Relaxed surfaces of Mo2TeS3 (P3m1)

Miller indices refer to the conventional cell with roughly a = 3.3 Å, c = 13.7 Å. A slab's termination, or an adsorbate's site, needn't be the most stable one. Unless it was free, the lattice is the bulk crystal's, which may come from another functional.

A (0001) slab (2 Mo, 3 S and 1 Te atoms), relaxed in r2SCAN+rVV10 with the first 2 atoms held:
6
Lattice="3.2586 0 0 -1.6293 2.822 0 0 0 24.3744" pbc="T T F"
Te 0 0 10.72
S 0 1.881 14.024
S 0 0 7.29
Mo 0 1.881 8.789
Mo 0 0 15.555
S 0 1.881 17.084

A (0001) slab (2 Mo, 3 S and 1 Te atoms), relaxed in r2SCAN+rVV10 with the first 2 atoms held:
6
Lattice="3.2586 0 0 -1.6293 2.822 0 0 0 24.1305" pbc="T T F"
S 0 1.881 10.35
S 0 0 13.41
S 0 1.881 7.291
Mo 0 0 8.82
Mo 0 1.881 14.911
Te 0 0 16.838
